Relaxed structures from a DFT study of NH2 adsorbed on Si-terminated TaSi2(10-12)

They can include metastable forms and reference structures, such as a clean host or a free molecule. Learned potentials proposed many of the starting structures, and made any amorphous part.

A slab (H2NSi60Ta27), relaxed in rev-vdW-DF2 with the first 45 atoms held:
90
Lattice="14.3049 0 0 -4.6427 10.6756 0 0 0 22.5" pbc="T T F"
Si 10.787 1.638 6
Si 6.519 2.264 6.038
Si -0.298 5.197 6
Si 9.74 5.822 6.038
Si 2.923 8.755 6
Si -1.344 9.381 6.038
Si 13.721 0.529 6.488
Si 2.636 4.087 6.488
Si 5.857 7.646 6.488
Ta 8.317 0.564 6.88
Si 4.068 1.101 6.86
Ta 11.538 4.123 6.88
Si 7.289 4.66 6.86
Ta 0.454 7.681 6.88
Si 10.509 8.218 6.86
Ta 0.257 3.004 7.31
Ta 3.478 6.563 7.31
Ta 6.698 10.121 7.31
Ta 1.67 0.107 7.74
Ta 4.891 3.665 7.74
Ta 8.112 7.224 7.74
Si 9.069 3.049 7.759
Si -2.015 6.607 7.759
Si 1.205 10.166 7.759
Si 12.182 1.921 8.132
Si 1.098 5.48 8.132
Si 4.319 9.038 8.132
Si 6.761 2.045 8.581
Si 2.493 2.671 8.62
Si 9.981 5.604 8.581
Si 5.714 6.229 8.62
Si -1.103 9.162 8.581
Si 8.935 9.788 8.62
Si 9.695 0.936 9.069
Si -1.389 4.494 9.069
Si 1.831 8.053 9.069
Si 0.042 1.508 9.442
Si 3.263 5.067 9.442
Si 6.483 8.625 9.442
Ta 4.291 0.971 9.461
Ta 7.512 4.53 9.461
Ta 10.733 8.088 9.461
Ta 10.536 3.411 9.891
Ta -0.548 6.97 9.891
Ta 2.672 10.528 9.891
Ta 11.947 0.512 10.304
Si 5.048 3.442 10.307
Ta 0.864 4.074 10.305
Si 8.261 6.997 10.306
Ta 4.082 7.629 10.3
Si -2.82 10.563 10.306
Si 8.176 2.326 10.698
Si 11.402 5.873 10.698
Si 0.306 9.448 10.7
Si 12.779 3.076 11.182
Si 1.69 6.635 11.162
Si 9.154 9.585 11.238
Si 4.913 10.192 11.17
Si 2.701 2.467 11.259
Si 5.923 6.017 11.257
Si 5.647 1.364 11.705
Si 8.861 4.92 11.717
Si -2.206 8.479 11.717
Ta 0.292 1.411 12.02
Ta 3.511 4.965 12.018
Ta 6.734 8.522 12.021
Si 10.395 1.907 12.207
Si -0.691 5.492 12.205
Si 2.52 9.039 12.189
Ta 3.312 0.242 12.377
Ta 6.537 3.789 12.385
Ta 9.735 7.366 12.386
Ta 7.903 0.896 12.832
Ta 11.12 4.428 12.823
Si 4.345 7.382 12.936
Ta 0.062 8.028 12.877
Si 12.225 0.233 12.952
Si 1.124 3.819 12.95
Si 4.157 2.664 13.235
Si 7.368 6.225 13.241
Si -3.749 9.813 13.245
Si 12.713 2.579 13.579
Si 8.855 3.297 13.614
Si 1.746 6.216 13.555
Si -2.36 6.762 13.57
Si 4.896 9.751 13.575
Si 0.987 10.462 13.62
N -1.249 7.627 14.723
H -1.641 8.467 15.161
H -0.808 7.049 15.442

A slab (H2NSi60Ta27), relaxed in rev-vdW-DF2 with the first 45 atoms held:
90
Lattice="14.3049 0 0 -4.6427 10.6756 0 0 0 22.5" pbc="T T F"
Si 10.787 1.638 6
Si 6.519 2.264 6.038
Si -0.298 5.197 6
Si 9.74 5.822 6.038
Si 2.923 8.755 6
Si -1.344 9.381 6.038
Si 13.721 0.529 6.488
Si 2.636 4.087 6.488
Si 5.857 7.646 6.488
Ta 8.317 0.564 6.88
Si 4.068 1.101 6.86
Ta 11.538 4.123 6.88
Si 7.289 4.66 6.86
Ta 0.454 7.681 6.88
Si 10.509 8.218 6.86
Ta 0.257 3.004 7.31
Ta 3.478 6.563 7.31
Ta 6.698 10.121 7.31
Ta 1.67 0.107 7.74
Ta 4.891 3.665 7.74
Ta 8.112 7.224 7.74
Si 9.069 3.049 7.759
Si -2.015 6.607 7.759
Si 1.205 10.166 7.759
Si 12.182 1.921 8.132
Si 1.098 5.48 8.132
Si 4.319 9.038 8.132
Si 6.761 2.045 8.581
Si 2.493 2.671 8.62
Si 9.981 5.604 8.581
Si 5.714 6.229 8.62
Si -1.103 9.162 8.581
Si 8.935 9.788 8.62
Si 9.695 0.936 9.069
Si -1.389 4.494 9.069
Si 1.831 8.053 9.069
Si 0.042 1.508 9.442
Si 3.263 5.067 9.442
Si 6.483 8.625 9.442
Ta 4.291 0.971 9.461
Ta 7.512 4.53 9.461
Ta 10.733 8.088 9.461
Ta 10.536 3.411 9.891
Ta -0.548 6.97 9.891
Ta 2.672 10.528 9.891
Ta 11.95 0.516 10.302
Si 5.06 3.445 10.318
Ta 0.87 4.073 10.3
Si 8.266 7.002 10.309
Ta 4.086 7.631 10.297
Si -2.812 10.564 10.326
Si 8.18 2.324 10.696
Si 11.398 5.887 10.693
Si 0.318 9.446 10.693
Si 12.772 3.094 11.177
Si 1.683 6.651 11.17
Si 9.148 9.576 11.237
Si 4.92 10.203 11.17
Si 2.691 2.443 11.269
Si 5.926 6.014 11.254
Si 8.87 4.927 11.714
Si -2.22 8.493 11.715
Si 5.628 1.349 11.762
Ta 0.268 1.414 12.018
Ta 3.488 4.993 12.01
Ta 6.731 8.524 12.022
Si 10.408 1.927 12.202
Si -0.695 5.488 12.213
Si 2.564 9.028 12.172
Ta 3.324 0.221 12.448
Ta 6.561 3.786 12.401
Ta 9.763 7.355 12.38
Ta 7.917 0.915 12.841
Ta 11.131 4.48 12.837
Ta 0.047 8.028 12.835
Si 12.22 0.255 12.947
Si 1.088 3.835 12.93
Si 4.357 7.38 12.942
Si 4.206 2.816 13.193
Si 7.361 6.226 13.246
Si -3.769 9.792 13.252
Si 12.713 2.616 13.577
Si 8.877 3.315 13.611
Si 1.682 6.208 13.577
Si -2.221 6.882 13.619
Si 4.902 9.756 13.571
Si 1.087 10.324 13.598
N 3.423 1.609 14.321
H 2.492 1.886 14.656
H 3.985 1.284 15.114

A slab (H2NSi60Ta27), relaxed in rev-vdW-DF2 with the first 45 atoms held:
90
Lattice="14.3049 0 0 -4.6427 10.6756 0 0 0 22.5" pbc="T T F"
Si 10.787 1.638 6
Si 6.519 2.264 6.038
Si -0.298 5.197 6
Si 9.74 5.822 6.038
Si 2.923 8.755 6
Si -1.344 9.381 6.038
Si 13.721 0.529 6.488
Si 2.636 4.087 6.488
Si 5.857 7.646 6.488
Ta 8.317 0.564 6.88
Si 4.068 1.101 6.86
Ta 11.538 4.123 6.88
Si 7.289 4.66 6.86
Ta 0.454 7.681 6.88
Si 10.509 8.218 6.86
Ta 0.257 3.004 7.31
Ta 3.478 6.563 7.31
Ta 6.698 10.121 7.31
Ta 1.67 0.107 7.74
Ta 4.891 3.665 7.74
Ta 8.112 7.224 7.74
Si 9.069 3.049 7.759
Si -2.015 6.607 7.759
Si 1.205 10.166 7.759
Si 12.182 1.921 8.132
Si 1.098 5.48 8.132
Si 4.319 9.038 8.132
Si 6.761 2.045 8.581
Si 2.493 2.671 8.62
Si 9.981 5.604 8.581
Si 5.714 6.229 8.62
Si -1.103 9.162 8.581
Si 8.935 9.788 8.62
Si 9.695 0.936 9.069
Si -1.389 4.494 9.069
Si 1.831 8.053 9.069
Si 0.042 1.508 9.442
Si 3.263 5.067 9.442
Si 6.483 8.625 9.442
Ta 4.291 0.971 9.461
Ta 7.512 4.53 9.461
Ta 10.733 8.088 9.461
Ta 10.536 3.411 9.891
Ta -0.548 6.97 9.891
Ta 2.672 10.528 9.891
Ta 11.948 0.514 10.305
Si 5.036 3.436 10.311
Ta 0.862 4.075 10.299
Si 8.27 6.999 10.311
Si -2.824 10.554 10.312
Ta 4.093 7.638 10.355
Si 8.173 2.33 10.696
Si 11.397 5.887 10.697
Si 0.298 9.446 10.697
Si 2.694 2.452 11.248
Si 12.778 3.083 11.167
Si 5.973 5.985 11.166
Si 1.706 6.659 11.199
Si 4.933 10.264 11.197
Si 9.149 9.573 11.252
Si 5.636 1.362 11.721
Si 8.879 4.915 11.698
Si -2.221 8.478 11.717
Ta 0.279 1.405 12.022
Ta 3.498 4.951 12.027
Ta 6.734 8.517 12.019
Si 10.405 1.932 12.199
Si -0.682 5.486 12.2
Si 2.491 9.045 12.176
Ta 3.308 0.232 12.384
Ta 6.539 3.783 12.382
Ta 9.756 7.346 12.39
Ta 11.137 4.478 12.843
Ta 0.039 8.029 12.849
Si 12.226 0.252 12.946
Ta 7.901 0.935 12.861
Si 1.117 3.798 12.939
Si 4.628 7.07 13.049
Si 4.13 2.659 13.239
Si 7.336 6.219 13.247
Si -3.724 9.78 13.247
Si 4.626 9.363 13.402
Si 12.774 2.65 13.566
Si 8.863 3.341 13.606
Si 1.594 6.136 13.583
Si -2.231 6.872 13.618
Si 0.959 10.434 13.611
N 4.33 10.602 14.685
H 9.791 0.415 15.061
H 3.694 10.348 15.445
